Relaxed structures: BaY on amorphous HfO2

The learned potential PET-MAD made the oxide and the electrode by melting and quenching. DFT then relaxed the atoms toward forces of 0.1 eV/Å.

A periodic stack of oxide and electrode (Ba13Hf42O84Y12), relaxed in r2SCAN:
151
Lattice="10.5 0 0 0 10.5 0 0 0 25.7647" pbc="T T T"
O 5.202 3.685 0.09
Hf 1.152 0.373 0.244
Hf 0.629 3.986 0.258
O 7.04 8.714 0.305
O 8.511 0.267 0.485
O 2.897 7.355 0.487
O 0.481 8.982 0.458
Hf 7.357 3.669 0.629
Hf 4.507 5.803 0.686
O 6.623 5.586 0.975
O 9.127 7.404 1.047
Hf 3.533 2.893 1.075
O 5.457 0.535 1.433
Hf 0.902 7.248 1.359
O 2.518 10.339 1.739
Hf 7.255 7.31 1.762
Hf 4.142 9.161 1.784
O 1.729 3.203 1.905
O 9.772 3.695 1.913
O 5.134 7.38 1.899
O 0.272 0.708 2.123
Hf 8.943 1.62 2.069
O 3.956 4.725 2.261
O 7.192 2.906 2.522
O 4.138 2.304 2.928
O 0.731 5.818 2.853
O 2.551 8.128 2.971
O 0.005 8.293 3.071
O 7.768 0.394 3.254
Hf 5.825 1.171 3.4
Hf 1.203 9.882 3.368
Hf 0.599 3.753 3.561
O 7.92 5.836 3.563
O 7.276 8.213 3.596
O 4.85 9.802 3.602
O 9.422 2.46 4.07
Hf 4.151 3.943 4.17
Hf 9.847 6.71 4.23
Hf 7.958 3.88 4.535
O 4.809 5.879 4.527
Hf 2.805 6.811 4.452
O 2.341 4.756 4.568
O 5.991 3.112 4.671
O 10.171 10.328 4.725
Hf 8.034 9.678 4.902
O 9.914 4.792 4.973
Hf 6.558 6.766 4.999
O 1.178 2.419 5.145
O 2.362 10.168 5.095
O 6.438 0.401 5.424
O 1.048 7.096 5.447
O 9.004 7.907 5.612
Hf 4.591 9.649 5.603
O 3.638 7.907 5.81
Hf 9.759 1.584 6.03
O 7.264 5.266 6.01
O 6.338 8.476 6.075
Hf 2.529 1.407 6.228
O 8.005 2.622 6.224
O 3.806 3.061 6.154
Hf 5.609 2.004 6.389
Y 0.364 9.056 6.49
O 8.835 10.366 6.775
Ba 1.408 4.827 7.095
O 4.293 0.518 7.179
O 0.92 0.585 7.232
Ba 7.809 4.13 8.388
Ba 7.613 8.801 8.51
Ba 0.284 1.357 9.718
Ba 4.483 1.281 9.965
Ba 4.525 5.968 11.065
Y 0.019 5.116 11.183
Y 7.62 0.564 12.147
Y 7.386 3.93 12.492
Ba 1.571 9.064 12.492
Y 8.264 7.318 12.569
Y 4.409 2.356 13.71
Y 10.188 2.386 13.831
Y 5.62 9.09 13.977
Ba 2.121 5.244 14.32
Y 9.144 9.653 14.755
Y 6.084 5.498 15.053
Y 7.026 1.742 15.405
Ba 2.391 0.441 16.729
Ba 9.521 6.224 16.914
Ba 3.44 7.222 17.354
Y 4.582 3.318 17.695
Ba 6.765 8.983 18.247
Ba 9.289 2.12 18.595
O 1.432 7.033 18.92
O 0.807 0.145 19.032
O 3.439 4.921 18.97
O 9.157 8.029 19.119
O 3.595 1.989 19.189
O 9.881 5.291 19.408
Hf 1.415 5.017 19.451
Hf 0.539 8.678 19.671
O 4.718 7.455 19.785
O 0.956 2.909 19.935
O 5.874 3.486 19.852
Hf 5.072 5.431 20.066
Hf 2.108 1.106 20.248
Hf 5.421 1.407 20.241
O 7.63 1.254 20.426
Hf 8.89 6.619 20.646
O 5.93 9.903 20.667
O 6.989 5.627 20.937
Hf 4.114 8.986 20.89
O 2.004 9.28 21.148
O 0.057 7.509 21.331
O 3.788 0.678 21.531
Hf 7.527 3.481 21.453
O 1.674 4.86 21.458
O 9.759 9.911 21.499
O 7.573 7.999 21.704
Hf 7.792 10.072 21.757
Hf 0.144 3.357 21.857
O 4.374 5.536 21.909
O 6.073 2.153 22.086
O 1.374 1.654 22.187
O 9.265 5.107 22.151
O 8.934 2.476 22.742
O 4.811 8.27 22.731
Hf 6.22 6.559 22.84
Hf 0.581 8.987 22.801
O 6.653 4.447 23.185
Hf 2.642 5.125 23.242
O 3.549 3.203 23.306
Hf 3.001 1.188 23.397
O 2.062 7.088 23.356
Hf 5.483 2.969 23.817
O 0.753 4.271 23.771
O 7.658 10.265 23.773
O 9.924 7.802 23.922
O 2.273 9.795 23.959
O 4.901 0.943 24.084
Hf 9.447 5.771 24.066
O 7.651 6.665 24.166
Hf 3.508 8.086 24.331
O 10.256 10.396 24.284
O 4.614 6.272 24.407
Hf 8.921 1.61 24.6
O 6.947 2.097 25.043
O 8.927 4.136 25.155
Hf 6.21 0.033 25.392
Hf 9.006 8.906 25.385
O 2.717 1.607 25.458
O 0.153 2.075 25.532
O 2.716 4.528 25.636
O 4.577 9.292 25.556
O 0.345 5.947 25.711

A periodic stack of oxide and electrode (Ba13Hf42O84Y12), relaxed in r2SCAN:
151
Lattice="10.5 0 0 0 10.5 0 0 0 25.8024" pbc="T T T"
Hf 3.172 8.813 0.04
Hf 5.655 1.41 0.058
Hf 8.114 3.914 0.191
Hf 3.113 4.254 0.342
O 1.841 0.197 0.449
Hf 8.452 9.113 0.4
Hf 5.335 6.448 0.473
O 4.389 10.408 0.837
O 6.994 0.015 1.129
O 1.747 2.75 1.133
O 9.749 7.651 1.089
O 9.46 4.991 1.305
O 6.851 5.157 1.337
O 4.407 2.573 1.433
O 6.976 2.579 1.391
O 1.584 5.346 1.443
O 7.035 7.85 1.398
O 1.759 8.068 1.466
O 9.749 2.34 1.566
O 4.351 7.895 1.762
O 4.261 5.193 1.909
O 9.439 10.127 1.934
Hf 2.881 1.038 2.112
Hf 5.714 9.363 2.326
Hf 8.215 1.209 2.443
Hf 0.458 3.88 2.477
Hf 8.304 6.288 2.505
Hf 5.794 3.89 2.696
Hf 2.821 6.598 2.785
Hf 0.265 8.812 2.879
O 1.501 10.394 3.163
O 4.322 0.049 3.364
O 2.187 2.21 3.691
O 6.689 5.753 3.698
O 9.009 7.741 3.738
O 7.119 0.133 3.774
O 1.93 4.826 3.75
O 9.544 4.956 3.758
O 7.224 3.092 3.947
O 1.201 7.291 3.889
O 9.374 1.522 4.058
O 5.88 8.454 4.081
O 4.676 3.568 4.332
O 3.857 6.638 4.498
Hf 0.8 1.112 4.877
O 10.282 9.73 4.933
Hf 9.036 3.331 5.239
Hf 2.796 3.539 5.223
Hf 0.525 5.613 5.182
Hf 5.727 6.731 5.23
Hf 4.925 9.935 5.241
Hf 8.089 0.635 5.574
Hf 9.079 8.242 5.733
Hf 6.132 3.063 5.852
O 5.995 0.906 6.13
O 3.192 10.214 6.095
O 1.92 2.042 6.332
O 7.547 7.085 6.321
O 9.818 1.602 6.426
O 2.044 5.057 6.387
O 10.488 7.127 6.455
O 5.083 8.314 6.492
O 5.785 5.115 6.577
O 4.204 3.083 6.805
Ba 2.548 7.778 6.988
O 8.361 9.679 7.036
Y 7.827 5.327 7.605
Y 3.494 1.245 7.673
Ba 0.579 3.696 8.184
Y 4.567 4.586 8.437
Ba 6.428 8.812 8.618
Ba 10.027 0.164 8.723
Y 6.69 2.778 10.62
Y 2.805 2.777 11.063
Y 2.956 6.024 11.311
Y 9.808 4.943 11.464
Y 6.455 6.153 11.471
Ba 3.629 9.852 11.474
Ba 10.149 1.328 12.44
Y 4.774 3.677 13.54
Ba 6.718 0.303 13.858
Ba 0.123 7.897 14.056
Y 8.126 4.247 14.245
Y 1.273 4.383 14.261
Ba 4.553 7.235 14.784
Ba 2.367 0.727 15.853
Ba 8.473 6.881 17.395
Ba 5.485 3.728 17.52
Ba 8.982 1.343 17.833
Y 2.044 6.048 17.823
O 1.875 0.442 18.355
O 0.168 7.159 18.839
O 2.799 7.934 18.817
Hf 1.038 9.058 18.856
O 7.364 0.178 19.529
O 4.625 10.179 19.52
O 4.224 2.539 19.627
O 7 2.846 19.644
Hf 4.547 8.185 19.744
O 8.456 5.249 19.85
O 6.684 7.955 19.78
O 9.898 9.83 19.793
Hf 3.011 0.908 19.948
O 1.763 5.159 19.961
O 9.795 2.157 20.074
O 4.891 5.953 20.263
Hf 3.548 4.389 20.403
Hf 5.991 1.258 20.499
Hf 10.49 6.144 20.617
Hf 8.126 9.252 20.685
O 1.818 9.857 20.717
Hf 6.853 6.18 20.808
Hf 8.472 3.344 21.014
Hf 0.117 0.84 21.392
O 1.937 2.002 21.384
O 8.742 7.242 21.476
O 4.286 0.895 21.749
O 3.995 8.368 21.733
O 10.105 4.571 21.832
O 0.999 7.353 21.763
O 6.669 10.035 21.931
O 6.957 2.155 22.11
O 4.434 3.933 22.164
O 7.278 4.754 22.228
O 9.144 10.168 22.228
O 9.532 2.177 22.646
O 6.391 7.244 22.58
Hf 2.094 8.771 22.576
O 1.268 0.058 23.06
Hf 2.992 1.305 23.208
Hf 5.415 8.974 23.228
Hf 7.946 0.822 23.405
Hf 5.822 3.853 23.541
Hf 8.267 6.601 23.476
Hf 0.363 4.015 23.62
O 3.574 9.86 23.895
O 1.521 2.397 24.219
O 10.015 5.93 24.265
O 6.303 0.012 24.401
O 4.423 2.229 24.425
O 8.181 8.276 24.426
O 1.749 8.017 24.52
O 7.078 2.543 24.673
O 1.816 4.967 24.704
O 7.286 5.264 24.674
O 9.762 3.266 25.026
O 4.943 7.942 24.958
O 9.198 0.388 25.109
O 4.79 4.816 25.071
Hf 0.363 1.514 25.723
Hf 0.904 6.612 25.733
